Relaxed point defects in Th4Co5AlSi14 (I4)

Each is one defect in a periodic cell, named by the atoms that it adds and removes. Nearby atoms may have rearranged, and its site needn't be the most stable one. Unless it was free, the lattice is the bulk crystal's, which may come from another functional.

One interstitial He atom (Al2Co10HeSi28Th8), relaxed in r2SCAN with the lattice free:
49
Lattice="-9.1808 0 0 0 -9.1808 0 0 0 9.5757" pbc="T T T"
He 0 0 0.077
Co -6.352 -8.223 1.511
Co -0.958 -6.352 1.511
Co -4.59 -4.59 1.453
Co -8.223 -2.829 1.511
Co -2.829 -0.958 1.511
Si -1.87 -8.248 2.375
Si -8.248 -7.311 2.375
Si -0.933 -1.87 2.375
Si -7.311 -0.933 2.375
Si -5.472 -6.372 2.525
Si -2.809 -5.472 2.525
Si 0 -4.59 2.498
Si -6.372 -3.709 2.525
Si -3.709 -2.809 2.525
Si -4.59 0 2.498
Al 0 0 3.907
Si -3.709 -7.194 4.094
Si -7.194 -5.472 4.094
Si -1.987 -3.709 4.094
Si -5.472 -1.987 4.094
Th -6.412 -8.275 4.765
Th -0.906 -6.412 4.765
Th -8.275 -2.768 4.765
Th -2.768 -0.906 4.765
Co 0 0 6.239
Co -3.633 -7.414 6.298
Co -7.414 -5.548 6.298
Co -1.766 -3.633 6.298
Co -5.548 -1.766 6.298
Si -5.514 -6.445 7.154
Si -2.735 -5.514 7.154
Si -6.445 -3.667 7.154
Si -3.667 -2.735 7.154
Si -1.782 -8.296 7.311
Si -8.296 -7.399 7.311
Si 0 -4.59 7.284
Si -0.885 -1.782 7.311
Si -7.399 -0.885 7.311
Si -4.59 0 7.284
Al -4.59 -4.59 8.702
Si -6.557 -8.294 8.874
Si -0.887 -6.557 8.874
Si -8.294 -2.624 8.874
Si -2.624 -0.887 8.874
Th -3.682 -7.357 9.553
Th -7.357 -5.499 9.553
Th -1.824 -3.682 9.553
Th -5.499 -1.824 9.553
